Relaxed structures from a DFT study of NiAl (Pm-3m); under a constant hydrostatic pressure of 8 GPa, in tension along [111]

They can include metastable forms, forms that only their symmetry keeps from distorting, and reference structures, such as a clean host or a free molecule. Many lattices were held, and may come from another functional.

The crystal (NiAl), relaxed in r2SCAN with its tensile strain held at 1% and its other strains free, under a hydrostatic pressure of 8 GPa:
{"group": "R-3m", "cell": {"a": 3.982, "c": 4.936}, "sites": [["Al", "3b", 0, 0, 0.5], ["Ni", "3a", 0, 0, 0]]}

The crystal (NiAl), relaxed in r2SCAN with its tensile strain held at 2.5% and its other strains free, under a hydrostatic pressure of 8 GPa:
{"group": "R-3m", "cell": {"a": 3.969, "c": 5.009}, "sites": [["Al", "3b", 0, 0, 0.5], ["Ni", "3a", 0, 0, 0]]}

The crystal (NiAl), relaxed in r2SCAN with its tensile strain held at 5% and its other strains free, under a hydrostatic pressure of 8 GPa:
{"group": "R-3m", "cell": {"a": 3.95, "c": 5.131}, "sites": [["Al", "3b", 0, 0, 0.5], ["Ni", "3a", 0, 0, 0]]}

The crystal (NiAl), relaxed in r2SCAN with its tensile strain held at 7.5% and its other strains free, under a hydrostatic pressure of 8 GPa:
{"group": "R-3m", "cell": {"a": 3.93, "c": 5.254}, "sites": [["Al", "3b", 0, 0, 0.5], ["Ni", "3a", 0, 0, 0]]}

The crystal (NiAl), relaxed in r2SCAN with its tensile strain held at 10% and its other strains free, under a hydrostatic pressure of 8 GPa:
{"group": "R-3m", "cell": {"a": 3.908, "c": 5.376}, "sites": [["Al", "3b", 0, 0, 0.5], ["Ni", "3a", 0, 0, 0]]}

The crystal (NiAl), relaxed in r2SCAN with its tensile strain held at 12.5% and its other strains free, under a hydrostatic pressure of 8 GPa:
{"group": "R-3m", "cell": {"a": 3.889, "c": 5.498}, "sites": [["Al", "3b", 0, 0, 0.5], ["Ni", "3a", 0, 0, 0]]}

The crystal (NiAl), relaxed in r2SCAN with its tensile strain held at 15% and its other strains free, under a hydrostatic pressure of 8 GPa:
{"group": "R-3m", "cell": {"a": 3.867, "c": 5.62}, "sites": [["Al", "3b", 0, 0, 0.5], ["Ni", "3a", 0, 0, 0]]}

The crystal (NiAl), relaxed in r2SCAN with its tensile strain held at 17.5% and its other strains free, under a hydrostatic pressure of 8 GPa:
{"group": "R-3m", "cell": {"a": 3.845, "c": 5.742}, "sites": [["Al", "3b", 0, 0, 0.5], ["Ni", "3a", 0, 0, 0]]}

The crystal (NiAl), relaxed in r2SCAN with its tensile strain held at 20% and its other strains free, under a hydrostatic pressure of 8 GPa:
{"group": "R-3m", "cell": {"a": 3.825, "c": 5.864}, "sites": [["Al", "3b", 0, 0, 0.5], ["Ni", "3a", 0, 0, 0]]}

The crystal (NiAl), relaxed in r2SCAN with its tensile strain held at 22.5% and its other strains free, under a hydrostatic pressure of 8 GPa:
{"group": "R-3m", "cell": {"a": 3.805, "c": 5.987}, "sites": [["Al", "3b", 0, 0, 0.5], ["Ni", "3a", 0, 0, 0]]}

The crystal (NiAl), relaxed in r2SCAN with its tensile strain held at 27.5% and its other strains free, under a hydrostatic pressure of 8 GPa:
{"group": "R-3m", "cell": {"a": 3.767, "c": 6.231}, "sites": [["Al", "3b", 0, 0, 0.5], ["Ni", "3a", 0, 0, 0]]}

The crystal (NiAl), relaxed in r2SCAN with its tensile strain held at 30% and its other strains free, under a hydrostatic pressure of 8 GPa:
{"group": "R-3m", "cell": {"a": 3.747, "c": 6.353}, "sites": [["Al", "3b", 0, 0, 0.5], ["Ni", "3a", 0, 0, 0]]}

The crystal (NiAl), relaxed in r2SCAN with its tensile strain held at 32.5% and its other strains free, under a hydrostatic pressure of 8 GPa:
{"group": "R-3m", "cell": {"a": 3.726, "c": 6.475}, "sites": [["Al", "3b", 0, 0, 0.5], ["Ni", "3a", 0, 0, 0]]}

The crystal (NiAl), relaxed in r2SCAN with its tensile strain held at 25% and its other strains free, under a hydrostatic pressure of 8 GPa:
{"group": "R-3m", "cell": {"a": 3.787, "c": 6.109}, "sites": [["Al", "3b", 0, 0, 0.5], ["Ni", "3a", 0, 0, 0]]}

The crystal (NiAl), relaxed in PBEsol with its tensile strain held at 1% and its other strains free, under a hydrostatic pressure of 8 GPa:
{"group": "R-3m", "cell": {"a": 3.985, "c": 4.94}, "sites": [["Al", "3b", 0, 0, 0.5], ["Ni", "3a", 0, 0, 0]]}

The crystal (NiAl), relaxed in PBEsol with its tensile strain held at 2.5% and its other strains free, under a hydrostatic pressure of 8 GPa:
{"group": "R-3m", "cell": {"a": 3.972, "c": 5.014}, "sites": [["Al", "3b", 0, 0, 0.5], ["Ni", "3a", 0, 0, 0]]}

The crystal (NiAl), relaxed in PBEsol with its tensile strain held at 5% and its other strains free, under a hydrostatic pressure of 8 GPa:
{"group": "R-3m", "cell": {"a": 3.951, "c": 5.136}, "sites": [["Al", "3b", 0, 0, 0.5], ["Ni", "3a", 0, 0, 0]]}

The crystal (NiAl), relaxed in PBEsol with its tensile strain held at 7.5% and its other strains free, under a hydrostatic pressure of 8 GPa:
{"group": "R-3m", "cell": {"a": 3.931, "c": 5.258}, "sites": [["Al", "3b", 0, 0, 0.5], ["Ni", "3a", 0, 0, 0]]}

The crystal (NiAl), relaxed in PBEsol with its tensile strain held at 10% and its other strains free, under a hydrostatic pressure of 8 GPa:
{"group": "R-3m", "cell": {"a": 3.909, "c": 5.38}, "sites": [["Al", "3b", 0, 0, 0.5], ["Ni", "3a", 0, 0, 0]]}

The crystal (NiAl), relaxed in PBEsol with its tensile strain held at 12.5% and its other strains free, under a hydrostatic pressure of 8 GPa:
{"group": "R-3m", "cell": {"a": 3.888, "c": 5.503}, "sites": [["Al", "3b", 0, 0, 0.5], ["Ni", "3a", 0, 0, 0]]}

The crystal (NiAl), relaxed in PBEsol with its tensile strain held at 15% and its other strains free, under a hydrostatic pressure of 8 GPa:
{"group": "R-3m", "cell": {"a": 3.866, "c": 5.625}, "sites": [["Al", "3b", 0, 0, 0.5], ["Ni", "3a", 0, 0, 0]]}

The crystal (NiAl), relaxed in PBEsol with its tensile strain held at 17.5% and its other strains free, under a hydrostatic pressure of 8 GPa:
{"group": "R-3m", "cell": {"a": 3.844, "c": 5.747}, "sites": [["Al", "3b", 0, 0, 0.5], ["Ni", "3a", 0, 0, 0]]}

The crystal (NiAl), relaxed in PBEsol with its tensile strain held at 20% and its other strains free, under a hydrostatic pressure of 8 GPa:
{"group": "R-3m", "cell": {"a": 3.824, "c": 5.87}, "sites": [["Al", "3b", 0, 0, 0.5], ["Ni", "3a", 0, 0, 0]]}

The crystal (NiAl), relaxed in PBEsol with its tensile strain held at 22.5% and its other strains free, under a hydrostatic pressure of 8 GPa:
{"group": "R-3m", "cell": {"a": 3.804, "c": 5.992}, "sites": [["Al", "3b", 0, 0, 0.5], ["Ni", "3a", 0, 0, 0]]}

The crystal (NiAl), relaxed in PBEsol with its tensile strain held at 27.5% and its other strains free, under a hydrostatic pressure of 8 GPa:
{"group": "R-3m", "cell": {"a": 3.765, "c": 6.236}, "sites": [["Al", "3b", 0, 0, 0.5], ["Ni", "3a", 0, 0, 0]]}

The crystal (NiAl), relaxed in PBEsol with its tensile strain held at 30% and its other strains free, under a hydrostatic pressure of 8 GPa:
{"group": "R-3m", "cell": {"a": 3.744, "c": 6.359}, "sites": [["Al", "3b", 0, 0, 0.5], ["Ni", "3a", 0, 0, 0]]}

The crystal (NiAl), relaxed in PBEsol with its tensile strain held at 25% and its other strains free, under a hydrostatic pressure of 8 GPa:
{"group": "R-3m", "cell": {"a": 3.784, "c": 6.114}, "sites": [["Al", "3b", 0, 0, 0.5], ["Ni", "3a", 0, 0, 0]]}

The crystal (NiAl), relaxed in PBEsol with its tensile strain held at 32.5% and its other strains free, under a hydrostatic pressure of 8 GPa:
{"group": "R-3m", "cell": {"a": 3.723, "c": 6.481}, "sites": [["Al", "3b", 0, 0, 0.5], ["Ni", "3a", 0, 0, 0]]}

The crystal (NiAl), relaxed in RPBE with its tensile strain held at 1% and its other strains free, under a hydrostatic pressure of 8 GPa:
{"group": "R-3m", "cell": {"a": 4.049, "c": 5.02}, "sites": [["Al", "3b", 0, 0, 0.5], ["Ni", "3a", 0, 0, 0]]}

The crystal (NiAl), relaxed in RPBE with its tensile strain held at 2.5% and its other strains free, under a hydrostatic pressure of 8 GPa:
{"group": "R-3m", "cell": {"a": 4.036, "c": 5.094}, "sites": [["Al", "3b", 0, 0, 0.5], ["Ni", "3a", 0, 0, 0]]}

The crystal (NiAl), relaxed in RPBE with its tensile strain held at 5% and its other strains free, under a hydrostatic pressure of 8 GPa:
{"group": "R-3m", "cell": {"a": 4.015, "c": 5.219}, "sites": [["Al", "3b", 0, 0, 0.5], ["Ni", "3a", 0, 0, 0]]}

The crystal (NiAl), relaxed in RPBE with its tensile strain held at 7.5% and its other strains free, under a hydrostatic pressure of 8 GPa:
{"group": "R-3m", "cell": {"a": 3.995, "c": 5.343}, "sites": [["Al", "3b", 0, 0, 0.5], ["Ni", "3a", 0, 0, 0]]}

The crystal (NiAl), relaxed in RPBE with its tensile strain held at 10% and its other strains free, under a hydrostatic pressure of 8 GPa:
{"group": "R-3m", "cell": {"a": 3.973, "c": 5.467}, "sites": [["Al", "3b", 0, 0, 0.5], ["Ni", "3a", 0, 0, 0]]}

The crystal (NiAl), relaxed in RPBE with its tensile strain held at 12.5% and its other strains free, under a hydrostatic pressure of 8 GPa:
{"group": "R-3m", "cell": {"a": 3.952, "c": 5.591}, "sites": [["Al", "3b", 0, 0, 0.5], ["Ni", "3a", 0, 0, 0]]}

The crystal (NiAl), relaxed in RPBE with its tensile strain held at 15% and its other strains free, under a hydrostatic pressure of 8 GPa:
{"group": "R-3m", "cell": {"a": 3.929, "c": 5.716}, "sites": [["Al", "3b", 0, 0, 0.5], ["Ni", "3a", 0, 0, 0]]}

The crystal (NiAl), relaxed in RPBE with its tensile strain held at 17.5% and its other strains free, under a hydrostatic pressure of 8 GPa:
{"group": "R-3m", "cell": {"a": 3.907, "c": 5.84}, "sites": [["Al", "3b", 0, 0, 0.5], ["Ni", "3a", 0, 0, 0]]}

The crystal (NiAl), relaxed in RPBE with its tensile strain held at 20% and its other strains free, under a hydrostatic pressure of 8 GPa:
{"group": "R-3m", "cell": {"a": 3.887, "c": 5.964}, "sites": [["Al", "3b", 0, 0, 0.5], ["Ni", "3a", 0, 0, 0]]}

The crystal (NiAl), relaxed in RPBE with its tensile strain held at 22.5% and its other strains free, under a hydrostatic pressure of 8 GPa:
{"group": "R-3m", "cell": {"a": 3.866, "c": 6.088}, "sites": [["Al", "3b", 0, 0, 0.5], ["Ni", "3a", 0, 0, 0]]}

The crystal (NiAl), relaxed in RPBE with its tensile strain held at 27.5% and its other strains free, under a hydrostatic pressure of 8 GPa:
{"group": "R-3m", "cell": {"a": 3.827, "c": 6.337}, "sites": [["Al", "3b", 0, 0, 0.5], ["Ni", "3a", 0, 0, 0]]}

The crystal (NiAl), relaxed in RPBE with its tensile strain held at 30% and its other strains free, under a hydrostatic pressure of 8 GPa:
{"group": "R-3m", "cell": {"a": 3.806, "c": 6.461}, "sites": [["Al", "3b", 0, 0, 0.5], ["Ni", "3a", 0, 0, 0]]}

The crystal (NiAl), relaxed in RPBE with its tensile strain held at 32.5% and its other strains free, under a hydrostatic pressure of 8 GPa:
{"group": "R-3m", "cell": {"a": 3.785, "c": 6.586}, "sites": [["Al", "3b", 0, 0, 0.5], ["Ni", "3a", 0, 0, 0]]}

The crystal (NiAl), relaxed in RPBE with its tensile strain held at 25% and its other strains free, under a hydrostatic pressure of 8 GPa:
{"group": "R-3m", "cell": {"a": 3.847, "c": 6.213}, "sites": [["Al", "3b", 0, 0, 0.5], ["Ni", "3a", 0, 0, 0]]}
